Relaxed structures: amorphous SiO2/HfO2 with an oxide layer of 50% V and 50% Yb

Each slab has the added oxide between SiO2 below and HfO2 above. Learned potentials melted, quenched and relaxed it. DFT then relaxed only its middle, for up to 12 steps.

A slab (Hf24O112Si24V4Yb4), relaxed in r2SCAN:
168
Lattice="10.5 0 0 0 10.5 0 0 0 30" pbc="T T F"
O 3.003 5.303 5.47
O 2.218 7.992 5.503
O 0.328 6.162 5.703
O 0.389 10.054 5.74
O 3.007 0.001 6.033
O 3.948 2.685 6.024
Si 1.937 6.441 6.008
O 8.006 0.011 6.161
O 9.13 8.247 6.229
Si 4.059 4.326 6.316
O 5.602 4.932 6.25
Si 1.809 9.397 6.266
O 8.254 5.712 6.468
Si 9.46 9.825 6.524
Si 9.542 6.713 6.581
Si 3.913 1.186 6.743
O 5.473 0.71 6.899
Si 6.841 5.403 7.247
Si 6.946 0.243 7.404
O 2.064 6.485 7.633
O 3.537 4.511 7.797
O 1.465 8.93 7.828
O 9.767 10.467 8.014
O 6.519 6.773 8.071
O 10.076 6.903 8.108
O 3.166 1.264 8.188
O 7.048 4.171 8.303
O 6.835 9.361 8.275
O 7.665 1.368 8.356
Si 1.074 7.456 8.469
Si 9.141 1.09 9.03
Si 6.793 7.977 9.13
O 10.055 2.446 9.266
Si 3.302 4.271 9.362
O 2.025 3.223 9.524
Si 3.086 1.965 9.62
O 4.332 3.051 9.851
Si 7.129 4.131 9.912
O 1.243 7.294 10.032
O 5.413 8.221 9.97
O 8.685 4.54 10.219
O 3.258 5.606 10.255
O 7.895 7.715 10.352
O 9.066 0.323 10.453
O 6.917 2.729 10.626
Si 9.838 3.458 10.555
O 6.126 5.268 10.551
O 2.899 0.824 10.741
Si 2.396 6.763 11.018
O 0.497 4.39 11.194
O 3.189 8.112 11.339
Si 4.767 8.372 11.421
O 9.459 2.515 11.832
Si 9.129 0.93 11.949
O 9.909 6.729 11.867
Si 8.404 7.282 11.877
O 4.861 9.926 11.966
Si 6.037 5.695 12.131
Si 3.648 0.531 12.156
Si 0.336 5.514 12.351
O 1.829 6.155 12.414
O 5.293 7.139 12.354
Yb 6.327 2.28 12.501
O 7.568 6.035 12.535
O 4.191 1.944 12.691
O 7.742 0.685 12.752
O 10.209 0.224 12.919
O 5.452 4.441 12.973
O 8.379 8.447 13.014
O 2.641 10.377 13.254
O 10.304 4.869 13.755
Hf 9.111 9.764 14.237
O 7.921 3.036 14.287
Yb 4.165 3.535 14.446
O 5.656 1.969 14.753
V 9.406 3.865 14.912
V 2.25 10.272 14.938
O 0.713 9.637 14.976
O 7.893 0.525 15.31
Si 7.132 1.978 15.303
O 2.647 4.626 15.298
O 10.328 2.576 15.528
O 2.304 1.342 15.646
O 3.432 9.201 15.747
O 5.62 4.523 15.923
O 8.872 4.703 16.23
O 9.168 9.227 16.319
O 0.736 7.04 16.457
O 7.403 2.289 16.85
Hf 1.968 5.597 16.849
O 3.845 6.714 16.788
Hf 1.001 1.982 17.201
V 4.854 5.347 17.189
Hf 8.319 0.366 17.399
V 3.78 8.802 17.468
O 1.161 3.922 17.68
Hf 0.039 8.451 17.655
O 1.021 10.43 17.727
O 3.828 4.196 17.877
Yb 7.422 4.018 17.989
O 3.857 10.406 18.084
O 6.574 0.163 18.168
O 9.685 1.748 18.235
O 6.133 5.72 18.327
O 2.318 8.323 18.25
O 5.158 8.293 18.474
O 9.657 6.984 18.731
O 9.098 9.64 18.758
O 2.204 1.97 18.896
O 2.254 5.865 18.984
O 8.896 4.03 19.391
Hf 1.966 10.498 19.54
Hf 2.389 3.91 19.584
Hf 5.456 10.097 19.619
O 6.512 3.042 19.684
Hf 9.702 5.671 20.135
Yb 6.099 7.027 20.124
O 0.687 8.971 20.081
Hf 9.677 2.355 20.242
Hf 2.448 7.487 20.296
O 3.493 9.37 20.344
O 7.047 8.993 20.372
O 0.601 3.85 20.483
O 4.761 1.223 20.7
Si 5.374 2.759 20.728
O 4.117 3.743 20.658
Hf 9.05 9.458 20.652
O 8.246 0.884 20.788
O 0.587 0.975 20.776
O 7.905 6.232 20.842
O 4.169 6.6 20.826
O 0.817 6.487 20.947
O 5.986 2.481 22.45
O 2.489 7.728 22.437
O 5.992 7.732 22.436
O 9.495 7.729 22.434
O 2.488 2.481 22.453
O 9.487 2.483 22.45
O 2.492 5.199 22.636
O 5.99 5.202 22.629
O 9.491 5.201 22.634
O 2.49 10.454 22.641
O 5.989 10.455 22.645
O 9.492 10.455 22.638
Hf 0.74 1.07 22.932
Hf 4.239 1.071 22.937
Hf 7.741 1.071 22.934
Hf 0.742 6.316 22.917
Hf 4.241 6.318 22.915
Hf 7.741 6.319 22.915
Hf 2.491 3.734 24.035
Hf 5.99 3.737 24.03
Hf 9.489 3.735 24.032
Hf 2.49 8.977 24.025
Hf 5.991 8.979 24.026
Hf 9.492 8.978 24.022
O 0.736 2.436 24.407
O 4.242 2.439 24.41
O 7.738 2.441 24.406
O 7.737 4.885 24.449
O 0.74 7.68 24.392
O 4.244 7.685 24.388
O 7.743 7.686 24.388
O 0.741 4.879 24.45
O 4.242 4.883 24.451
O 0.74 10.123 24.454
O 4.237 10.126 24.459
O 7.743 10.127 24.455

A slab (Hf24O112Si24V4Yb4), relaxed in r2SCAN:
168
Lattice="10.5 0 0 0 10.5 0 0 0 29" pbc="T T F"
O 5.545 3.432 5.042
O 0.218 3.483 5.037
O 7.656 1.917 5.111
O 2.867 2.865 5.075
O 0.972 0.906 5.174
O 0.403 8.743 5.231
O 8.999 10.304 5.23
O 10.279 6.094 5.348
O 8.203 4.44 5.447
Si 1.363 2.436 5.564
Si 7.058 3.302 5.659
Si 9.795 4.607 5.798
O 2.228 7.192 5.76
Si 0.024 10.211 5.752
Si 4.264 2.882 5.922
Si 7.805 0.562 5.976
Si 0.621 7.326 5.971
O 6.435 10.212 5.971
O 4.045 9.175 6.221
O 4.459 1.349 6.45
Si 3.308 7.849 6.769
Si 5.028 10.358 6.754
O 4.31 6.599 7.059
O 1.403 2.57 7.186
O 6.815 3.069 7.23
O 4.238 3.925 7.179
O 10.083 4.404 7.409
O 0.079 10.281 7.389
O 8.265 0.832 7.521
O 2.075 5.135 7.591
O 0.199 7.421 7.555
Si 3.682 5.298 7.813
Si 1.043 3.939 7.985
O 2.537 8.238 8.158
O 5.268 10.115 8.333
Si 9.358 0.05 8.442
Si 6.469 2.942 8.833
Si 1.138 7.834 8.836
O 6.71 7.817 8.931
O 8.905 9.158 9.098
O 4.84 2.825 9.16
O 3.996 5.536 9.381
Si 5.59 8.939 9.402
O 0.948 3.614 9.531
O 9.846 1.025 9.639
O 6.893 4.38 9.556
O 7.076 1.747 9.699
O 1.143 6.515 9.787
O 1.012 9.045 9.944
Si 7.837 8.369 10.004
O 4.446 8.087 10.149
Si 4.321 6.522 10.625
O 6.672 9.521 10.568
Si 4.358 2.551 10.677
O 4.485 1.019 11.049
O 3.005 3.298 11.112
Si 1.415 3.453 11.054
Si 6.532 4.564 11.126
Si 9.975 1.154 11.232
O 8.398 7.581 11.236
O 5.663 5.938 11.348
Si 1.444 6.325 11.37
Yb 6.475 0.941 11.563
O 0.711 2.113 11.617
O 5.582 3.284 11.592
O 3.037 6.522 11.628
Si 0.988 9.175 11.567
O 0.997 4.841 11.812
O 10.146 10.133 11.849
O 8.635 1.813 11.927
O 7.878 4.436 12.05
O 0.621 7.585 12.087
O 2.149 9.619 12.527
Si 8.477 3.183 12.927
Yb 9.113 7.757 13.228
O 5.62 0.561 13.655
O 7.207 2.693 13.83
O 9.786 3.282 13.761
O 9.906 6.265 14.285
O 7.76 8.977 14.609
O 10.256 9.147 14.607
V 5.92 1.85 14.662
Yb 1.906 9.472 14.668
O 4.65 2.879 14.985
O 1.427 0.876 15.494
O 1.775 3.896 15.48
Yb 10.432 2.466 15.574
V 8.925 9.423 15.716
O 8.917 0.773 15.874
O 1.627 7.557 15.928
Hf 0.02 6.287 16.102
O 3.218 9.611 16.334
O 6.331 1.637 16.38
O 9.623 4.432 16.453
O 9.127 7.695 16.534
O 6.82 4.249 16.752
O 4.017 4.528 16.949
V 5.395 3.386 16.966
V 2.287 3.936 17.042
Hf 2.235 0.618 17.357
O 0.933 2.616 17.542
O 3.397 2.325 17.606
O 1.621 5.496 17.58
Hf 2.81 7.968 17.563
O 8.313 9.587 17.557
Hf 7.76 0.98 17.691
O 0.658 9.921 17.808
O 4.422 6.945 17.858
Hf 8.557 4.519 18.103
O 9.834 6.19 18.308
O 8.837 2.525 18.388
O 5.602 2.987 18.599
Hf 8.412 7.808 18.599
O 6.31 0.301 18.688
O 7.3 5.94 18.772
O 3.155 9.667 18.77
O 1.611 7.636 19.257
O 6.596 8.218 19.385
O 1.834 1.184 19.519
Hf 5.42 6.401 19.502
Hf 0.231 2.463 19.56
Hf 3.709 2.779 19.614
O 1.887 3.949 19.615
Hf 0.866 5.783 19.605
Hf 0.932 9.679 19.725
Hf 5.086 9.691 19.693
O 9.787 4.367 19.986
O 9.67 8.252 20.048
O 9.87 0.748 20.115
O 4.419 4.627 20.122
O 4.352 1.014 20.234
O 4.285 7.87 20.263
O 0.433 2.699 21.765
O 5.682 2.698 21.763
O 0.434 6.2 21.766
O 5.684 6.2 21.765
O 0.434 9.699 21.765
O 5.684 9.698 21.766
O 3.155 2.697 21.959
O 8.406 2.696 21.959
O 3.155 6.195 21.96
O 8.406 6.196 21.96
O 3.156 9.694 21.96
O 8.405 9.696 21.96
Hf 4.269 0.946 22.248
Hf 9.519 0.946 22.247
Hf 4.269 4.446 22.248
Hf 9.521 4.445 22.248
Hf 4.27 7.946 22.25
Hf 9.52 7.947 22.249
Hf 1.683 2.695 23.349
Hf 6.933 2.695 23.349
Hf 6.933 9.694 23.349
Hf 1.683 6.194 23.351
Hf 6.934 6.194 23.35
Hf 1.684 9.693 23.35
O 0.388 0.948 23.722
O 5.637 0.95 23.721
O 0.387 4.448 23.723
O 5.638 4.448 23.72
O 0.387 7.95 23.725
O 5.637 7.949 23.724
O 2.829 0.944 23.771
O 8.079 0.944 23.771
O 2.829 4.444 23.774
O 8.079 4.444 23.773
O 2.828 7.942 23.773
O 8.078 7.944 23.772

A slab (Hf24O112Si24V4Yb4), relaxed in r2SCAN:
168
Lattice="10.5 0 0 0 10.5 0 0 0 30" pbc="T T F"
O 1.528 5.65 5.462
O 10.086 7.745 5.561
O 7.409 8.107 5.649
O 4.692 8.739 5.602
O 2.846 0.21 5.71
O 0.362 1.265 5.737
O 2.357 2.89 5.663
O 3.949 4.829 6.086
Si 0.961 7.053 6.143
O 2.122 8.178 6.081
O 8.904 10.155 6.13
Si 1.901 1.433 6.225
Si 2.369 4.428 6.216
Si 8.849 8.543 6.282
Si 3.306 9.261 6.309
O 8.444 2.309 6.362
O 6.804 4.389 6.375
Si 5.981 8.136 6.413
Si 9.491 1.085 6.582
Si 5.364 5.053 6.856
O 5.612 6.641 6.896
Si 8.04 3.655 7.186
O 9.398 4.539 7.437
O 1.598 4.3 7.672
O 0.579 6.617 7.66
O 6.166 9.104 7.72
O 1.927 1.31 7.858
O 8.875 8.168 7.856
O 3.611 9.394 7.908
O 9.86 1.13 8.169
Si 0.256 5.11 8.175
O 5.057 4.369 8.287
O 7.438 3.297 8.663
Si 4.966 9.235 8.799
Si 0.757 1.27 8.974
Si 6.097 3.853 9.432
Si 8.783 7.902 9.457
O 0.585 5.108 9.777
O 8.851 6.307 9.757
O 4.964 7.931 9.802
O 1.025 0.031 9.943
O 0.74 2.571 9.856
O 4.8 10.46 9.878
O 7.426 8.381 10.194
O 9.926 8.612 10.342
O 6.75 4.999 10.386
O 5.304 2.922 10.465
Si 0.324 3.824 10.721
Si 8.277 5.221 10.824
O 9.194 3.899 10.866
Si 6.056 8.103 10.998
Si 10.438 9.994 11.002
O 9.232 0.577 11.211
Si 4.497 10.294 11.501
O 3.169 9.481 11.948
O 7.141 2.03 12.012
Si 5.573 2.489 12.024
O 6.026 6.887 12.044
O 5.773 9.383 11.957
O 1.06 3.664 12.143
O 4.576 1.219 12.232
Si 8.542 1.399 12.432
O 8.309 5.74 12.392
O 0.631 9.827 12.432
O 1.501 7.453 12.91
Si 1.964 8.996 12.952
O 9.512 2.428 13.168
O 5.325 3.566 13.181
Si 7.098 6.539 13.185
O 8.187 0.29 13.599
Si 0.32 3.314 13.585
O 8.06 7.844 13.555
Yb 10.348 6.709 13.914
O 10.445 4.73 14.183
V 8.495 9.325 14.43
O 6.434 5.962 14.49
O 2.272 9.437 14.494
O 1.13 2.475 14.7
O 10.102 8.86 14.792
Yb 5.359 4.287 15.092
O 1.147 6.963 15.786
O 5.328 2.175 15.943
O 7.753 9.351 15.888
O 8.953 6.003 15.972
O 3.798 6.058 16.169
Hf 1.208 9.304 16.161
O 2.003 4.264 16.397
O 7.041 4.144 16.483
O 0.42 0.542 16.609
Hf 0.981 2.402 16.675
V 2.124 5.887 16.679
O 2.932 1.523 16.978
O 9.726 3.455 17.045
V 8.525 4.695 17.017
Yb 8.438 7.652 17.23
V 4.553 1.773 17.357
Yb 4.529 7.644 17.457
O 10.222 8.686 17.452
O 2.686 8.832 17.529
O 6.466 8.263 17.683
O 4.589 3.188 18.373
O 8.26 5.712 18.497
O 1.835 5.939 18.487
O 5.176 0.624 18.644
O 1.558 3.095 18.744
O 4.469 5.993 18.871
O 8.17 0.367 18.973
O 1.216 0.371 19.142
Hf 9.945 9.799 19.121
Hf 3.118 4.288 19.213
O 8.509 8.287 19.393
O 4.601 8.698 19.369
Hf 6.608 9.434 19.355
Hf 2.632 9.351 19.59
O 0.774 8.416 19.872
Hf 1.294 1.872 20.441
Hf 4.939 1.676 20.518
O 6.587 2.687 20.461
O 9.96 2.664 20.468
Hf 8.036 6.507 20.46
Hf 1.254 6.626 20.519
Hf 8.288 1.654 20.579
O 3.209 2.803 20.629
Hf 4.776 6.947 20.596
O 6.532 7.943 20.723
O 3.084 0.262 20.935
O 2.864 5.341 20.936
O 9.941 5.817 20.919
O 2.909 7.826 20.874
O 9.823 0.108 21.017
O 6.384 0.173 21.001
O 6.408 5.496 20.988
O 1.203 1.37 22.612
O 4.704 1.369 22.614
O 8.206 1.371 22.613
O 1.206 6.618 22.612
O 4.705 6.619 22.609
O 8.204 6.621 22.611
O 1.208 4.093 22.808
O 4.706 4.092 22.809
O 8.206 4.094 22.807
O 1.21 9.344 22.81
O 4.707 9.342 22.809
O 8.206 9.344 22.808
Hf 2.957 5.207 23.096
Hf 6.456 5.208 23.095
Hf 9.957 5.207 23.094
Hf 2.959 10.457 23.099
Hf 6.457 10.458 23.099
Hf 9.958 10.457 23.096
Hf 1.207 2.621 24.197
Hf 4.707 2.622 24.198
Hf 8.207 2.622 24.197
Hf 1.208 7.871 24.196
Hf 4.706 7.87 24.196
Hf 8.206 7.871 24.196
O 2.955 1.329 24.569
O 6.456 1.329 24.569
O 9.957 1.325 24.569
O 2.957 3.77 24.626
O 6.457 3.769 24.623
O 9.957 3.767 24.619
O 2.959 6.579 24.566
O 6.455 6.578 24.566
O 9.955 6.575 24.566
O 2.957 9.019 24.628
O 6.456 9.019 24.624
O 9.957 9.015 24.619

A slab (Hf24O112Si24V4Yb4), relaxed in r2SCAN:
168
Lattice="10.5 0 0 0 10.5 0 0 0 30" pbc="T T F"
O 2.196 9.582 5.475
O 3.457 1.497 5.614
O 4.907 9.695 5.634
O 2.229 6.995 5.76
O 3.56 4.339 5.857
O 10.252 8.343 5.991
Si 3.481 10.419 6.045
Si 1.383 8.343 6.194
O 7.583 8.795 6.245
Si 3.714 2.834 6.544
Si 2.72 5.62 6.524
Si 6.082 9.27 6.71
O 9.355 0.16 6.83
O 10.402 2.577 6.755
O 1.267 4.969 6.845
Si 9.071 9.065 6.901
O 5.261 2.635 7.065
O 6.335 0.138 7.526
Si 0.986 3.529 7.519
Si 9.438 1.567 7.611
O 2.467 2.821 7.641
O 5.471 8.047 7.574
O 3.37 10.364 7.686
O 7.912 2.169 7.764
O 3.667 6.087 7.771
O 1.453 8.596 7.8
Si 6.341 1.71 7.881
O 9.073 8.654 8.49
Si 4.519 7.212 8.583
Si 2.511 9.425 8.704
O 0.241 3.894 8.892
O 10.253 1.353 9.005
O 9.43 6.233 9.231
O 3.45 8.221 9.294
O 5.869 1.81 9.456
O 7.164 7.233 9.608
Si 8.713 7.603 9.603
Si 9.874 4.801 9.845
O 1.759 10.348 9.812
O 4.953 6.46 9.98
O 8.597 3.885 10.197
Si 0.672 0.973 10.281
O 1.359 2.369 10.765
Si 6.302 6.619 10.849
Si 5.612 2.058 11.039
O 9.076 8.155 11.059
O 0.267 4.818 11.208
O 4.684 3.377 11.265
O 6.794 5.193 11.378
O 10.204 0.491 11.493
Si 7.743 3.924 11.558
O 7.021 2.506 11.74
Si 1.228 3.623 11.751
O 5.036 0.805 11.854
O 6.635 7.681 12.072
O 2.552 4.381 12.175
O 1.271 7.089 12.288
O 3.73 9.1 12.332
Si 8.147 8.197 12.414
Si 4.125 4.23 12.519
O 2.517 0.983 12.749
Si 3.882 0.118 12.81
O 4.588 5.744 12.806
O 8.204 9.776 12.848
O 8.65 4.181 12.859
Si 9.718 10.396 12.906
O 0.567 3.162 13.22
Yb 3.308 7.372 13.219
O 0.184 9.209 13.408
O 8.957 7.269 13.461
V 0.33 7.41 13.592
Si 9.906 4.191 13.821
O 4.259 3.333 13.892
O 9.839 1.018 14.101
O 0.224 5.518 14.253
O 4.199 0.135 14.459
Yb 1.85 1.583 14.585
O 1.642 7.641 14.754
O 6.713 5.294 14.854
O 4.727 7.844 14.965
O 9.405 3.727 15.296
V 5.456 6.318 15.435
Si 4.198 3.631 15.502
O 1.768 10.121 15.594
O 4.055 5.283 15.661
V 9.526 1.108 15.9
O 2.732 3.074 15.96
O 5.589 3.164 16.209
Hf 3.716 9.768 16.202
Hf 7.584 3.993 16.315
O 10.207 7.436 16.278
O 0.441 1.846 16.376
O 8.069 1.867 16.4
V 0.788 8.785 16.417
O 9.758 9.981 16.414
Yb 0.266 5.113 16.491
O 6.127 6.538 16.971
O 2.39 8.252 17.047
O 3.701 0.971 17.094
O 8.776 5.52 17.129
O 0.867 3.741 18.099
O 4.521 9.069 18.135
Hf 2.38 2.333 18.219
O 7.248 3.613 18.214
O 3.944 3.729 18.338
O 0.378 8.723 18.333
Yb 5.53 2.262 18.392
O 0.649 6.204 18.378
Hf 9.282 7.227 18.371
O 7.578 8.345 18.428
O 3.912 6.496 18.652
Hf 5.705 7.451 18.719
O 1.348 0.805 18.886
Hf 2.185 7.392 18.965
O 6.149 0.456 19.389
O 3.783 1.429 19.557
O 9.127 0.533 19.692
O 9.052 5.881 19.778
Hf 0.54 4.621 19.899
O 6.017 5.849 19.864
Hf 7.66 9.798 19.932
Hf 0.315 10.094 19.914
Hf 4.273 10.133 19.888
Hf 7.599 4.462 19.982
Hf 4.034 4.831 19.951
O 2.221 3.409 20.328
O 2.203 5.93 20.337
O 2.384 8.911 20.275
O 5.773 3.375 20.403
O 9.361 3.462 20.443
O 9.356 8.513 20.363
O 5.786 8.628 20.428
O 0.563 4.571 22.041
O 4.062 4.569 22.043
O 7.564 4.571 22.042
O 0.563 9.819 22.024
O 4.059 9.818 22.023
O 7.561 9.818 22.025
O 0.564 2.048 22.232
O 4.067 2.045 22.232
O 7.566 2.047 22.233
O 0.563 7.292 22.224
O 4.064 7.293 22.226
O 7.563 7.292 22.225
Hf 2.316 3.161 22.528
Hf 5.815 3.161 22.529
Hf 9.314 3.163 22.528
Hf 2.314 8.41 22.508
Hf 5.814 8.409 22.508
Hf 9.314 8.408 22.508
Hf 0.565 0.573 23.611
Hf 4.065 0.571 23.611
Hf 7.566 0.573 23.612
Hf 0.563 5.829 23.621
Hf 4.063 5.83 23.622
Hf 7.563 5.829 23.622
O 2.315 1.723 24.048
O 9.315 1.721 24.05
O 2.312 4.537 23.997
O 5.813 4.537 23.996
O 9.312 4.537 23.997
O 2.313 6.979 24.041
O 5.813 6.979 24.043
O 9.313 6.978 24.043
O 2.315 9.784 23.976
O 5.812 9.784 23.975
O 9.317 9.782 23.976
O 5.817 1.722 24.05

A slab (Hf24O112Si24V4Yb4), relaxed in r2SCAN:
168
Lattice="10.5 0 0 0 10.5 0 0 0 30" pbc="T T F"
O 2.8 1.732 5.499
O 3.78 4.45 5.593
O 2.109 9.531 5.732
O 5.702 6.305 5.848
O 2.849 6.98 5.924
Si 4.111 5.93 6.243
Si 3.501 2.99 6.282
O 8.087 7.658 6.318
Si 2.239 0.499 6.43
O 0.204 7.961 6.63
Si 1.842 8.138 6.573
O 8.111 5.045 6.72
Si 7.133 6.383 6.72
O 4.866 2.257 6.772
O 9.102 10.183 6.835
O 0.777 1.049 6.857
O 8.94 2.442 7.145
Si 9.228 8.556 7.087
Si 9.775 1.052 7.444
O 2.535 3.349 7.546
O 3.264 0.193 7.711
Si 8.142 3.76 7.745
O 4.159 5.885 7.867
O 6.579 3.515 8.023
O 2.259 8.384 8.142
Si 5.511 2.351 8.246
O 6.653 6.576 8.262
O 4.837 8.443 8.276
Si 3.508 9.333 8.605
Si 5.133 6.892 8.71
O 8.918 8.432 8.678
O 6.283 1.079 8.892
O 9.939 0.973 9.064
Si 2.794 3.078 9.115
O 4.367 2.756 9.315
O 8.663 4.085 9.256
O 1.957 1.764 9.553
O 2.198 4.387 9.794
Si 0.653 1.037 10.124
Si 8.422 8.637 10.235
O 3.473 9.58 10.204
O 4.779 6.329 10.252
O 0.91 9.95 10.274
Si 6.91 0.907 10.405
O 7.901 10.14 10.384
Si 8.083 3.72 10.704
O 7.904 2.135 10.813
O 7.168 7.721 10.802
O 6.611 4.379 10.874
Yb 2.486 5.837 11.117
Si 2.115 9.317 11.113
O 5.692 0.858 11.388
Si 5.404 5.25 11.434
O 9.571 8.339 11.38
O 1.98 7.805 11.468
O 0.563 1.635 11.669
O 9.197 4.268 11.726
O 4.05 4.507 11.932
Si 6.634 7.642 12.384
O 2.331 10.351 12.421
O 1.398 4.471 12.52
O 5.964 6.182 12.605
Si 10.273 4.705 12.834
O 5.586 8.738 12.811
Yb 4.622 10.491 12.808
Si 1.541 1.259 12.919
Si 9.5 7.764 12.909
O 10.222 6.323 12.954
O 7.946 7.657 13.34
O 2.802 2.155 13.453
O 3.259 6.07 13.597
V 2.896 4.509 13.716
O 10.166 8.69 14.074
O 0.564 1.129 14.191
O 5.531 1.361 14.152
O 10.012 3.889 14.179
O 4.112 3.93 14.861
O 3.671 10.371 15.13
O 7.335 3.674 15.199
Hf 3.991 1.911 15.28
O 1.823 4.814 15.309
O 8.337 10.307 15.256
Yb 7.215 1.526 15.371
Si 9.583 9.339 15.459
Si 0.559 1.216 15.82
O 3.036 7.645 15.895
Hf 0.051 4.294 15.998
O 8.989 5.489 16.059
O 5.98 5.78 16.215
O 0.292 10.17 16.22
O 1.976 1.939 16.297
O 9.794 2.231 16.294
Yb 3.812 5.662 16.335
V 3.81 9.075 16.34
V 7.403 4.854 16.374
O 9.243 8.131 16.544
O 5.508 2.113 16.561
O 5.455 8.69 16.739
O 3.186 9.681 17.788
O 7.569 3.752 17.885
O 3.597 4.06 17.87
O 0.459 3.763 18.008
O 0.043 6.288 18.031
O 7.638 6.338 18.148
O 7.526 1.218 18.182
O 4.261 6.572 18.245
V 9.34 7.551 18.18
O 0.543 1.223 18.429
Hf 6.005 7.631 18.425
O 3.965 1.511 18.511
Hf 9.327 2.309 18.52
Hf 5.758 2.435 18.517
Hf 2.216 2.535 18.515
O 7.815 8.673 18.848
O 10.285 8.746 18.942
O 5.532 9.258 19.55
O 5.696 4.032 19.698
Hf 0.512 5.186 19.726
Hf 3.853 5.216 19.669
Hf 3.818 10.314 19.712
Hf 7.362 10.363 19.749
Hf 7.556 5.082 19.751
Hf 0.705 10.248 19.837
O 9.213 3.778 19.882
O 2.166 3.891 19.957
O 9.187 0.909 20.139
O 2.285 9.187 20.131
O 2.217 1.228 20.226
O 5.832 1.209 20.194
O 2.164 6.331 20.191
O 9.229 6.384 20.206
O 5.907 6.498 20.203
O 0.488 5.243 21.845
O 3.988 5.242 21.841
O 7.488 5.241 21.843
O 0.487 10.493 21.841
O 3.989 10.491 21.842
O 7.488 10.492 21.842
O 0.488 2.52 22.038
O 3.988 2.518 22.037
O 7.489 2.519 22.039
O 0.489 7.771 22.035
O 3.988 7.769 22.039
O 7.49 7.768 22.039
Hf 2.237 1.407 22.324
Hf 5.739 1.406 22.326
Hf 9.237 1.407 22.326
Hf 2.238 6.657 22.327
Hf 5.738 6.657 22.327
Hf 9.239 6.656 22.326
Hf 0.489 3.992 23.427
Hf 3.989 3.992 23.425
Hf 7.488 3.994 23.427
Hf 0.489 9.242 23.424
Hf 3.989 9.242 23.426
Hf 7.49 9.241 23.426
O 2.237 0.037 23.797
O 5.738 0.036 23.799
O 9.237 0.037 23.799
O 2.237 2.846 23.849
O 2.241 5.287 23.799
O 5.734 5.287 23.799
O 9.235 5.288 23.801
O 5.738 2.846 23.851
O 9.239 2.848 23.851
O 2.237 8.096 23.851
O 5.739 8.096 23.851
O 9.241 8.096 23.851
